Relaxed surfaces of ThOF2 (P-3c1)

Miller indices refer to the conventional cell with roughly a = 6.9 Å, c = 7.3 Å. A slab's termination, or an adsorbate's site, needn't be the most stable one. Unless it was free, the lattice is the bulk crystal's, which may come from another functional.

A (0001) slab (24 F, 12 O and 12 Th atoms), relaxed in r2SCAN+rVV10:
48
Lattice="6.8985 0 0 -3.4492 5.9742 0 0 0 29.4712" pbc="T T F"
F 2.496 0.397 7.826
F 5.307 1.964 7.826
F 2.544 3.614 7.826
O 0 3.983 8.833
O 0 0 8.949
Th 4.557 0.056 9.128
Th 1.22 2 9.128
Th 4.571 3.918 9.128
O 3.449 1.991 9.666
F -0.948 2.047 10.423
F 2.151 4.129 10.423
F -1.202 5.772 10.423
F 4.563 0.159 11.55
F 1.306 1.943 11.55
F 4.479 3.872 11.55
O 0 3.983 12.671
O 0 0 12.83
Th 2.311 0.004 12.862
Th 5.74 1.999 12.862
Th 2.297 3.971 12.862
O 3.449 1.991 13.096
F 1.024 2.062 14.166
F -2.176 4.056 14.166
F 1.152 5.83 14.166
F 2.298 0.144 15.305
F 5.625 1.918 15.305
F 2.425 3.912 15.305
O 0 3.983 16.375
O 0 0 16.641
Th 1.152 2.003 16.609
Th -2.29 3.975 16.609
Th 1.138 5.97 16.609
O 3.449 1.991 16.8
F -1.03 2.102 17.922
F 2.144 4.031 17.922
F -1.114 5.815 17.922
F 4.651 0.202 19.048
F 1.299 1.845 19.048
F 4.398 3.927 19.048
O 0 3.983 19.806
Th -1.122 2.056 20.343
Th 2.23 3.975 20.343
Th -1.108 5.918 20.343
O 0 0 20.522
O 3.449 1.991 20.638
F 0.905 2.36 21.645
F -1.858 4.011 21.645
F 0.953 5.578 21.645

A (11-20) slab (48 F, 24 O and 24 Th atoms), relaxed in r2SCAN+rVV10:
96
Lattice="7.4921 0 0 0 11.9485 0 0 0 29.4169" pbc="T T F"
O 5.57 3.987 7.918
O 5.669 7.962 7.918
O 5.619 0 7.954
F 0.567 2.201 8.786
F 0.567 5.586 8.809
F 3.179 6.362 8.809
F 3.179 9.747 8.786
Th 5.593 2.004 8.891
Th 5.619 5.974 8.878
Th 5.645 9.944 8.891
F 3.142 1.781 8.965
F 0.604 10.167 8.965
F 4.064 4.106 10.042
F 7.174 7.843 10.042
Th 1.873 0 10.179
F 7.002 0.257 10.211
Th 1.734 3.957 10.153
Th 2.012 7.991 10.153
F 4.236 11.691 10.211
F 6.834 3.869 10.278
F 4.404 8.079 10.278
O 5.31 1.991 11.25
O 1.873 5.974 11.212
O 5.619 5.974 11.25
O 5.928 9.958 11.25
O 1.697 1.978 11.256
O 2.049 9.97 11.256
Th 5.619 0 12.338
F 3.139 0.119 12.426
F 3.093 3.924 12.359
Th 5.532 3.978 12.368
F 0.653 8.024 12.359
Th 5.706 7.97 12.368
F 0.607 11.83 12.426
F 0.558 4.044 12.455
F 3.188 7.904 12.455
F 6.889 1.955 13.397
F 4.349 9.993 13.397
Th 1.835 1.993 13.602
F 4.297 5.876 13.56
Th 1.873 5.974 13.581
F 6.941 6.072 13.56
Th 1.912 9.956 13.602
F 4.251 2.053 13.694
F 6.987 9.895 13.694
O 1.873 0 14.746
O 5.619 0 14.671
O 1.977 3.985 14.728
O 5.723 3.985 14.689
O 1.769 7.963 14.728
O 5.515 7.963 14.689
F 0.505 2.053 15.723
F 3.241 9.895 15.723
Th 5.581 1.993 15.814
Th 5.619 5.974 15.835
Th 5.658 9.956 15.814
F 0.551 5.876 15.857
F 3.195 6.072 15.857
F 3.143 1.955 16.02
F 0.603 9.993 16.02
F 6.885 0.119 16.991
Th 1.786 3.978 17.049
F 4.304 4.044 16.962
F 6.935 7.904 16.962
Th 1.96 7.97 17.049
F 4.353 11.83 16.991
Th 1.873 0 17.079
F 6.839 3.924 17.058
F 4.399 8.024 17.058
O 1.564 1.991 18.167
O 5.443 1.978 18.16
O 1.873 5.974 18.167
O 5.619 5.974 18.205
O 2.182 9.958 18.167
O 5.795 9.97 18.16
F 3.088 3.869 19.139
F 0.658 8.079 19.139
Th 5.619 0 19.238
F 3.256 0.257 19.206
F 0.49 11.691 19.206
Th 5.48 3.957 19.264
Th 5.758 7.991 19.264
F 0.318 4.106 19.375
F 3.428 7.843 19.375
F 6.888 1.781 20.452
Th 1.847 2.004 20.526
Th 1.873 5.974 20.539
Th 1.899 9.944 20.526
F 4.35 10.167 20.452
F 4.313 2.201 20.631
F 4.313 5.586 20.608
F 6.925 6.362 20.608
F 6.925 9.747 20.631
O 1.873 0 21.463
O 1.824 3.987 21.499
O 1.923 7.962 21.499

A (11-21) slab (48 F, 24 O and 24 Th atoms), relaxed in r2SCAN+rVV10:
96
Lattice="10.1843 0 0 3.1752 9.6767 0 0 0 27.7685" pbc="T T F"
F 7.73 0.745 7.169
F 4.593 3.32 7.933
F 2.199 6.507 7.98
F 0.67 0.491 8.3
F 8.502 3.737 8.261
F 6.1 6.851 8.26
O 4.028 0.418 8.428
O 1.602 3.61 8.374
O 9.47 6.916 8.417
Th 8.521 1.254 9.058
Th 6.101 4.413 9.108
Th 3.743 7.634 9.106
Th 10.483 5.148 9.234
Th 2.646 1.903 9.254
Th 8.019 8.275 9.349
O 4.437 5.682 9.937
F 5.507 8.907 9.945
F 10.179 2.526 10.032
O 6.928 2.579 10.026
F 7.874 5.656 9.987
O 12.373 8.937 9.96
F 9.866 9.674 10.089
F 4.43 3.099 10.502
F 12.167 6.408 10.564
F 2.067 3.884 11.022
F 4.368 0.584 11.123
F 9.758 7.266 11.089
O 1.811 1.296 11.464
O 9.758 4.626 11.502
F 3.95 7.729 11.518
O 7.178 7.668 11.475
F 8.606 1.239 11.614
F 6.201 4.625 11.569
Th 6.064 1.936 12.116
Th 3.721 5.163 12.147
Th 11.588 8.371 12.128
Th 10.477 2.68 12.481
Th 8.145 5.877 12.509
Th 5.777 9.12 12.532
F 7.92 3.325 12.945
O 9.928 9.641 13.005
F 3.3 9.615 13.074
O 4.544 3.292 13.153
F 5.461 6.531 13.168
O 2.277 6.567 13.215
F 2.03 3.982 13.59
F 4.319 0.724 13.686
F 9.933 7.085 13.651
F 1.929 1.507 14.118
F 7.543 7.867 14.082
F 9.832 4.61 14.178
O 9.585 2.025 14.554
F 6.401 2.061 14.6
O 7.317 5.3 14.615
F 11.737 8.653 14.695
F 3.942 5.267 14.823
O 5.109 8.627 14.764
Th 9.26 9.148 15.237
Th 3.717 2.714 15.26
Th 11.57 5.911 15.287
Th 0.274 0.221 15.641
Th 8.14 3.429 15.621
Th 5.798 6.656 15.652
F 5.661 3.967 16.2
F 3.256 7.353 16.155
O 4.684 0.924 16.294
F 7.912 0.863 16.25
O 2.104 3.966 16.267
O 10.05 7.296 16.305
F 7.494 8.008 16.645
F 2.104 1.326 16.68
F 9.795 4.707 16.747
F 9.879 2.184 17.204
F 7.432 5.493 17.266
O 4.933 6.013 17.743
F 11.867 6.066 17.737
F 5.171 8.595 17.679
F 3.988 2.936 17.781
O 7.424 2.91 17.831
O 12.849 9.331 17.809
F 9.53 9.362 17.824
Th 3.843 0.317 18.42
Th 1.379 3.443 18.535
Th 9.216 6.689 18.514
Th 8.119 0.958 18.663
Th 5.761 4.179 18.661
Th 3.34 7.338 18.71
O 7.834 8.174 19.34
O 2.392 1.676 19.352
O 10.26 4.982 19.394
F 5.762 1.741 19.509
F 3.36 4.855 19.507
F 11.192 8.101 19.469
F 9.662 2.085 19.788
F 7.269 5.272 19.835
F 4.132 7.847 20.6

A (21-30) slab (60 F, 30 O and 30 Th atoms), relaxed in r2SCAN+rVV10 with the first 48 atoms held:
120
Lattice="7.4921 0 0 0 18.2516 0 0 0 28.4156" pbc="T T F"
F 6.926 2.97 12.235
F 0.566 15.252 12.218
Th 1.873 3.046 12.323
O 1.713 9.126 12.326
O 5.459 9.126 12.326
Th 5.619 15.215 12.328
F 4.312 3.121 12.41
F 3.18 15.176 12.437
F 3.18 11.219 12.994
F 4.312 17.416 12.968
O 2.033 5.215 13.079
O 5.779 5.215 13.079
Th 5.619 11.295 13.082
Th 1.873 17.377 13.077
F 0.566 11.371 13.169
F 6.926 17.34 13.187
O 1.873 1.304 13.831
O 5.619 1.304 13.831
F 0.566 7.273 13.849
Th 5.619 7.387 13.826
F 3.18 7.5 13.805
Th 1.873 13.472 13.837
F 6.926 13.586 13.814
F 4.312 13.359 13.858
F 0.566 3.519 14.476
F 6.926 9.488 14.493
Th 5.619 3.482 14.586
Th 1.873 9.564 14.581
O 1.713 15.644 14.584
O 5.459 15.644 14.584
F 3.18 3.443 14.695
F 4.312 9.64 14.669
F 4.312 5.683 15.226
Th 1.873 5.644 15.335
O 2.033 11.733 15.337
O 5.779 11.733 15.337
F 3.18 17.738 15.252
Th 5.619 17.813 15.34
F 6.926 5.607 15.445
F 0.566 17.889 15.428
F 4.312 1.625 16.116
Th 1.873 1.739 16.095
F 6.926 1.853 16.072
O 1.873 7.822 16.09
O 5.619 7.822 16.09
F 0.566 13.791 16.107
Th 5.619 13.905 16.084
F 3.18 14.019 16.063
O 5.603 14.26 7.952
F 0.594 15.929 8.41
F 3.247 16.1 8.374
O 5.638 10.403 8.66
Th 5.647 16.233 8.702
F 7.187 0.121 8.768
F 4.206 0.211 9.083
F 0.576 12.429 9.248
F 3.161 12.762 9.15
Th 5.602 12.468 9.32
O 5.64 6.549 9.412
Th 1.897 0.429 9.481
F 0.584 8.882 9.863
Th 5.623 8.653 10.043
Th 1.881 14.694 10.012
O 1.778 2.392 10.147
O 5.511 2.672 10.135
F 3.135 8.518 10.085
F 6.915 14.64 10.158
F 4.307 14.833 10.235
F 3.18 4.932 10.692
F 4.145 10.87 10.727
O 1.99 16.861 10.745
Th 5.608 4.821 10.772
F 0.564 4.985 10.845
O 5.77 16.96 10.777
Th 1.806 10.815 10.859
F 6.915 10.862 10.975
F 0.511 0.642 11.512
Th 5.59 1.004 11.472
O 1.852 12.995 11.532
F 3.174 0.849 11.563
Th 1.913 6.913 11.61
F 7.027 7.166 11.601
O 5.555 13.001 11.605
F 4.323 6.896 11.699
F 0.583 9.979 16.668
F 6.924 16.136 16.734
O 1.672 3.927 16.824
Th 5.668 10.05 16.816
O 5.459 3.965 16.859
F 3.302 9.852 16.905
Th 1.869 15.928 16.944
F 4.274 16.286 17.012
F 3.187 5.98 17.452
F 4.33 12.063 17.54
Th 5.574 6.144 17.561
Th 1.888 12.11 17.649
O 2.093 18.25 17.643
O 5.761 0.105 17.684
F 0.43 6.174 17.651
F 6.942 11.902 17.769
F 3.177 2.33 18.197
F 0.523 2.02 18.303
Th 5.627 2.292 18.336
O 1.958 14.227 18.273
O 5.696 14.562 18.261
Th 1.864 8.295 18.379
F 6.88 8.477 18.393
F 4.331 8.008 18.514
Th 5.792 16.529 18.943
O 1.871 10.38 19.025
F 6.916 4.264 19.147
Th 1.885 4.476 19.101
F 0.644 16.505 19.072
F 4.339 4.486 19.215
Th 2.002 0.685 19.731
O 1.9 6.532 19.76
F 3.634 16.976 19.812
F 4.465 1.237 20.027
F 7.19 0.333 20.166
O 1.883 2.669 20.457
